Relaxed structures: TiN(001) on ZrO2(100) (polar orthorhombic hafnia structure)

The metal film is strained to fit the substrate, and the learned potential PET-MAD placed it. DFT then relaxed the substrate's upper half and the film's two nearest planes, with the rest of the film rigid.

The substrate's slab alone (80 O and 40 Zr atoms), relaxed in r2SCAN+rVV10:
120
Lattice="-10.1227 5.0843 0 -5.0613 -10.1686 0 0 0 29.2043" pbc="T T F"
O -5.031 -8.882 5.5
O -10.093 -3.797 5.5
O -5.031 -3.797 5.5
O -10.093 1.287 5.5
O -5.031 1.287 5.5
O -12.684 -6.166 5.714
O -7.622 -6.166 5.714
O -12.684 -1.082 5.714
O -7.622 -1.082 5.714
O -2.561 -1.082 5.714
Zr -8.908 -7.605 6.45
Zr -3.847 -7.605 6.45
Zr -8.908 -2.521 6.45
Zr -3.847 -2.521 6.45
Zr -8.908 2.564 6.45
Zr -11.346 -4.986 6.616
Zr -6.284 -4.986 6.616
Zr -11.346 0.098 6.616
Zr -6.284 0.098 6.616
Zr -1.223 0.098 6.616
O -7.37 -8.507 7.29
O -12.431 -3.423 7.29
O -7.37 -3.423 7.29
O -2.308 -3.423 7.29
O -7.37 1.661 7.29
O -10.01 -6.312 7.591
O -4.948 -6.312 7.591
O -10.01 -1.228 7.591
O -4.948 -1.228 7.591
O -10.01 3.856 7.591
O -4.946 -8.846 8.09
O -10.007 -3.762 8.09
O -4.946 -3.762 8.09
O -10.007 1.322 8.09
O -4.946 1.322 8.09
O -12.39 -5.869 8.458
O -7.329 -5.869 8.458
O -12.39 -0.784 8.458
O -7.329 -0.784 8.458
O -2.267 -0.785 8.458
Zr -6.279 -7.587 9.055
Zr -11.341 -2.502 9.055
Zr -6.279 -2.502 9.055
Zr -11.341 2.582 9.055
Zr -6.279 2.582 9.055
Zr -14.02 -5.05 9.337
Zr -8.959 -5.05 9.337
Zr -3.897 -5.05 9.337
Zr -8.959 0.035 9.337
Zr -3.898 0.035 9.337
O -7.946 -8.337 9.902
O -13.007 -3.253 9.902
O -7.946 -3.253 9.902
O -2.885 -3.253 9.902
O -7.946 1.831 9.902
O -10.316 -6.355 10.425
O -5.254 -6.355 10.425
O -10.316 -1.271 10.425
O -5.254 -1.271 10.425
O -10.316 3.813 10.425
O -5.255 -8.897 10.615
O -10.316 -3.813 10.615
O -5.255 -3.813 10.615
O -10.316 1.271 10.615
O -5.254 1.271 10.615
O -7.911 -5.852 11.104
O -12.992 -5.74 11.143
O -2.856 -0.766 11.136
O -12.944 -0.741 11.1
O -7.947 -0.712 11.127
Zr -3.898 -7.617 11.616
Zr -8.968 -7.627 11.713
Zr -8.975 -2.501 11.704
Zr -3.942 -2.489 11.691
Zr -8.906 2.583 11.662
Zr -6.31 -5.074 12.022
Zr -11.327 -5.009 12.047
Zr -11.318 0.05 11.956
Zr -1.196 0.061 11.994
Zr -6.35 0.118 12.057
O -7.356 -3.368 12.621
O -7.248 1.936 12.589
O -7.43 -8.562 12.698
O -12.477 -3.329 12.75
O -2.291 -3.325 12.681
O -9.94 -6.255 12.93
O -4.736 -6.164 12.855
O -10.103 -1.255 12.881
O -4.992 -1.206 12.941
O -9.97 3.879 13.017
O -4.928 -8.688 13.13
O -9.816 1.295 13.153
O -9.953 -3.709 13.436
O -4.965 1.347 13.418
O -4.958 -3.722 13.59
O -7.203 -6.064 13.739
O -7.414 -0.687 13.804
O -12.338 -5.794 13.896
O -2.261 -0.856 13.892
O -12.286 -0.556 14.076
Zr -11.142 2.623 14.113
Zr -6.372 -2.327 14.427
Zr -4.102 -5.33 14.492
Zr -8.707 -5.011 14.498
Zr -13.618 -4.33 14.48
Zr -11.008 -2.141 14.545
Zr -6.097 2.83 14.476
Zr -3.93 -0.023 14.575
Zr -6.359 -8.006 14.673
Zr -8.851 0.526 14.888
O -7.572 -3.592 15.369
O -5.17 -9.437 15.496
O -5.131 -6.569 15.522
O -9.902 -6.175 15.54
O -12.424 -3.158 15.495
O -2.962 1.462 15.477
O -7.288 1.622 15.492
O -5.025 -1.344 15.57
O -9.726 -1.121 15.619
O -10.299 1.809 15.631

The strained film alone (52 N and 52 Ti atoms), relaxed in r2SCAN+rVV10:
104
Lattice="-10.1227 5.0843 0 -5.0613 -10.1686 0 0 0 29.2043" pbc="T T F"
N -6.467 -9.289 17.275
N -8.031 -6.549 17.265
N -12.315 -5.366 17.266
N -5.302 -4.974 17.268
N -9.568 -3.802 17.265
N -2.587 -3.405 17.265
N -13.872 -2.641 17.265
N -6.859 -2.247 17.268
N -11.168 -1.061 17.275
N -4.134 -0.672 17.272
N -8.41 0.519 17.273
N -5.694 2.066 17.27
N -9.968 3.236 17.264
Ti -5.838 -7.133 17.405
Ti -10.162 -5.924 17.41
Ti -3.137 -5.496 17.402
Ti -14.482 -4.839 17.413
Ti -7.426 -4.428 17.411
Ti -11.81 -3.231 17.403
Ti -4.756 -2.833 17.411
Ti -8.985 -1.724 17.397
Ti -2.046 -1.273 17.408
Ti -6.271 -0.067 17.405
Ti -10.501 1.135 17.402
Ti -3.545 1.511 17.404
Ti -7.793 2.672 17.413
N -5.878 -7.132 19.338
N -10.165 -5.948 19.339
N -3.154 -5.553 19.336
N -14.46 -4.791 19.34
N -7.442 -4.398 19.341
N -11.737 -3.215 19.336
N -4.725 -2.824 19.34
N -9.002 -1.658 19.334
N -2.002 -1.261 19.34
N -6.277 -0.085 19.339
N -10.549 1.088 19.337
N -3.549 1.48 19.34
N -7.825 2.653 19.339
Ti -6.488 -9.273 19.374
Ti -8.013 -6.568 19.374
Ti -12.308 -5.359 19.381
Ti -5.296 -4.994 19.38
Ti -9.601 -3.784 19.373
Ti -2.562 -3.412 19.376
Ti -13.869 -2.619 19.373
Ti -6.876 -2.224 19.376
Ti -11.135 -1.065 19.363
Ti -4.14 -0.649 19.373
Ti -8.418 0.482 19.369
Ti -5.674 2.056 19.377
Ti -9.983 3.225 19.378
N -6.47 -9.279 21.425
Ti -5.886 -7.128 21.425
N -8.028 -6.541 21.425
Ti -10.169 -5.954 21.425
Ti -3.161 -5.563 21.425
N -12.31 -5.368 21.425
N -5.302 -4.977 21.425
Ti -14.451 -4.781 21.425
Ti -7.444 -4.39 21.425
N -9.585 -3.803 21.425
N -2.577 -3.412 21.425
Ti -11.726 -3.217 21.425
Ti -4.718 -2.826 21.425
N -13.868 -2.63 21.425
N -6.86 -2.239 21.425
Ti -9.001 -1.652 21.425
Ti -1.993 -1.261 21.425
N -11.142 -1.066 21.425
N -4.134 -0.674 21.425
Ti -6.276 -0.088 21.425
N -8.417 0.499 21.425
Ti -10.558 1.085 21.425
Ti -3.55 1.477 21.425
N -5.692 2.063 21.425
Ti -7.833 2.65 21.425
N -9.974 3.237 21.425
Ti -6.47 -9.279 23.538
N -5.886 -7.128 23.538
Ti -8.028 -6.541 23.538
N -10.169 -5.954 23.538
N -3.161 -5.563 23.538
Ti -12.31 -5.368 23.538
Ti -5.302 -4.977 23.538
N -14.451 -4.781 23.538
N -7.444 -4.39 23.538
Ti -9.585 -3.803 23.538
Ti -2.577 -3.412 23.538
N -11.726 -3.217 23.538
N -4.718 -2.826 23.538
Ti -13.868 -2.63 23.538
Ti -6.86 -2.239 23.538
N -9.001 -1.652 23.538
N -1.993 -1.261 23.538
Ti -11.142 -1.066 23.538
Ti -4.134 -0.674 23.538
N -6.276 -0.088 23.538
Ti -8.417 0.499 23.538
N -10.558 1.085 23.538
N -3.55 1.477 23.538
Ti -5.692 2.063 23.538
N -7.833 2.65 23.538
Ti -9.974 3.236 23.538

The substrate's slab alone (80 O and 40 Zr atoms), relaxed in r2SCAN+rVV10:
120
Lattice="-10.1227 5.0843 0 -5.0613 -10.1686 0 0 0 29.2043" pbc="T T F"
O -5.031 -8.882 5.5
O -10.093 -3.797 5.5
O -5.031 -3.797 5.5
O -10.093 1.287 5.5
O -5.031 1.287 5.5
O -12.684 -6.166 5.714
O -7.622 -6.166 5.714
O -12.684 -1.082 5.714
O -7.622 -1.082 5.714
O -2.561 -1.082 5.714
Zr -8.908 -7.605 6.45
Zr -3.847 -7.605 6.45
Zr -8.908 -2.521 6.45
Zr -3.847 -2.521 6.45
Zr -8.908 2.564 6.45
Zr -11.346 -4.986 6.616
Zr -6.284 -4.986 6.616
Zr -11.346 0.098 6.616
Zr -6.284 0.098 6.616
Zr -1.223 0.098 6.616
O -7.37 -8.507 7.29
O -12.431 -3.423 7.29
O -7.37 -3.423 7.29
O -2.308 -3.423 7.29
O -7.37 1.661 7.29
O -10.01 -6.312 7.591
O -4.948 -6.312 7.591
O -10.01 -1.228 7.591
O -4.948 -1.228 7.591
O -10.01 3.856 7.591
O -4.946 -8.846 8.09
O -10.007 -3.762 8.09
O -4.946 -3.762 8.09
O -10.007 1.322 8.09
O -4.946 1.322 8.09
O -12.39 -5.869 8.458
O -7.329 -5.869 8.458
O -12.39 -0.784 8.458
O -7.329 -0.784 8.458
O -2.267 -0.785 8.458
Zr -6.279 -7.587 9.055
Zr -11.341 -2.502 9.055
Zr -6.279 -2.502 9.055
Zr -11.341 2.582 9.055
Zr -6.279 2.582 9.055
Zr -14.02 -5.05 9.337
Zr -8.959 -5.05 9.337
Zr -3.897 -5.05 9.337
Zr -8.959 0.035 9.337
Zr -3.898 0.035 9.337
O -7.946 -8.337 9.902
O -13.007 -3.253 9.902
O -7.946 -3.253 9.902
O -2.885 -3.253 9.902
O -7.946 1.831 9.902
O -10.316 -6.355 10.425
O -5.254 -6.355 10.425
O -10.316 -1.271 10.425
O -5.254 -1.271 10.425
O -10.316 3.813 10.425
O -5.255 -8.897 10.615
O -10.316 -3.813 10.615
O -5.255 -3.813 10.615
O -10.316 1.271 10.615
O -5.254 1.271 10.615
O -12.991 -5.832 11.105
O -7.93 -5.832 11.105
O -12.991 -0.747 11.105
O -7.93 -0.747 11.105
O -2.869 -0.747 11.105
Zr -8.958 -7.598 11.699
Zr -3.896 -7.598 11.699
Zr -8.958 -2.513 11.699
Zr -3.897 -2.513 11.699
Zr -8.958 2.571 11.699
Zr -11.344 -5.056 11.976
Zr -6.282 -5.056 11.976
Zr -11.344 0.028 11.976
Zr -6.282 0.028 11.976
Zr -1.221 0.028 11.976
O -7.338 -8.435 12.58
O -12.4 -3.351 12.58
O -7.338 -3.351 12.58
O -2.277 -3.351 12.58
O -7.338 1.733 12.58
O -10.007 -6.307 12.944
O -4.945 -6.307 12.944
O -10.007 -1.223 12.944
O -4.945 -1.223 12.944
O -10.007 3.861 12.944
O -4.953 -8.86 13.447
O -10.014 -3.776 13.447
O -4.953 -3.776 13.447
O -10.014 1.308 13.447
O -4.953 1.308 13.447
O -12.438 -5.983 13.733
O -7.377 -5.983 13.733
O -12.438 -0.899 13.733
O -7.377 -0.899 13.733
O -2.315 -0.899 13.733
Zr -6.286 -7.538 14.419
Zr -11.348 -2.454 14.419
Zr -6.286 -2.454 14.419
Zr -1.225 -2.454 14.419
Zr -6.286 2.631 14.419
Zr -13.97 -5.071 14.58
Zr -8.909 -5.071 14.58
Zr -3.847 -5.071 14.58
Zr -8.909 0.013 14.58
Zr -3.847 0.013 14.58
O -7.62 -8.721 15.32
O -12.682 -3.637 15.32
O -7.62 -3.637 15.32
O -2.559 -3.637 15.32
O -7.62 1.448 15.32
O -10.095 -6.345 15.531
O -5.034 -6.345 15.531
O -10.095 -1.261 15.531
O -5.034 -1.261 15.531
O -10.095 3.823 15.531

The strained film alone (52 N and 52 Ti atoms), relaxed in r2SCAN+rVV10:
104
Lattice="-10.1227 5.0843 0 -5.0613 -10.1686 0 0 0 29.2043" pbc="T T F"
N -7.012 -9.057 17.839
N -4.286 -7.492 17.839
N -8.569 -6.319 17.839
N -12.852 -5.146 17.839
N -5.844 -4.755 17.839
N -10.126 -3.581 17.839
N -3.118 -3.19 17.839
N -7.401 -2.017 17.839
N -11.684 -0.844 17.839
N -4.676 -0.452 17.839
N -8.958 0.721 17.839
N -6.233 2.285 17.839
N -10.516 3.459 17.839
Ti -4.87 -9.644 17.976
Ti -6.428 -6.906 17.976
Ti -10.71 -5.733 17.976
Ti -3.702 -5.342 17.976
Ti -7.985 -4.169 17.976
Ti -12.268 -2.995 17.976
Ti -5.26 -2.604 17.976
Ti -9.542 -1.431 17.976
Ti -2.534 -1.04 17.976
Ti -6.817 0.134 17.976
Ti -11.1 1.307 17.976
Ti -4.092 1.698 17.976
Ti -8.374 2.871 17.976
N -4.87 -9.644 19.908
Ti -7.012 -9.057 19.942
Ti -4.286 -7.493 19.942
N -6.428 -6.906 19.908
Ti -8.569 -6.319 19.942
N -10.71 -5.733 19.908
N -3.702 -5.342 19.908
Ti -12.852 -5.146 19.942
Ti -5.844 -4.755 19.942
N -7.985 -4.168 19.908
Ti -10.126 -3.582 19.942
Ti -3.118 -3.191 19.942
N -12.268 -2.995 19.908
N -5.26 -2.604 19.908
Ti -7.401 -2.017 19.942
N -9.542 -1.431 19.908
N -2.534 -1.04 19.908
Ti -11.684 -0.844 19.942
Ti -4.676 -0.453 19.942
N -6.817 0.134 19.908
Ti -8.958 0.721 19.942
N -11.1 1.307 19.908
N -4.092 1.698 19.908
Ti -6.233 2.285 19.942
N -8.374 2.871 19.908
Ti -10.516 3.458 19.942
Ti -4.871 -9.644 21.994
N -7.012 -9.058 21.994
N -4.287 -7.493 21.994
Ti -6.428 -6.906 21.994
N -8.57 -6.32 21.994
Ti -10.711 -5.733 21.994
Ti -3.703 -5.342 21.994
N -12.852 -5.146 21.994
N -5.844 -4.755 21.994
Ti -7.986 -4.169 21.994
N -10.127 -3.582 21.994
N -3.119 -3.191 21.994
Ti -12.268 -2.995 21.994
Ti -5.26 -2.604 21.994
N -7.402 -2.018 21.994
Ti -9.543 -1.431 21.994
Ti -2.535 -1.04 21.994
N -11.684 -0.844 21.994
N -4.676 -0.453 21.994
Ti -6.818 0.133 21.994
N -8.959 0.72 21.994
Ti -11.1 1.307 21.994
Ti -4.092 1.698 21.994
N -6.234 2.284 21.994
Ti -8.375 2.871 21.994
N -10.516 3.458 21.994
N -4.871 -9.644 24.107
Ti -7.012 -9.058 24.107
Ti -4.287 -7.493 24.107
N -6.428 -6.906 24.107
Ti -8.57 -6.32 24.107
N -10.711 -5.733 24.107
N -3.703 -5.342 24.107
Ti -12.852 -5.147 24.107
Ti -5.844 -4.755 24.107
N -7.986 -4.169 24.107
Ti -10.127 -3.582 24.107
Ti -3.119 -3.191 24.107
N -12.268 -2.995 24.107
N -5.26 -2.604 24.107
Ti -7.402 -2.018 24.107
N -9.543 -1.431 24.107
N -2.535 -1.04 24.107
Ti -11.684 -0.844 24.107
Ti -4.676 -0.453 24.107
N -6.818 0.133 24.107
Ti -8.959 0.72 24.107
N -11.1 1.307 24.107
N -4.092 1.698 24.107
Ti -6.234 2.284 24.107
N -8.375 2.871 24.107
Ti -10.516 3.458 24.107
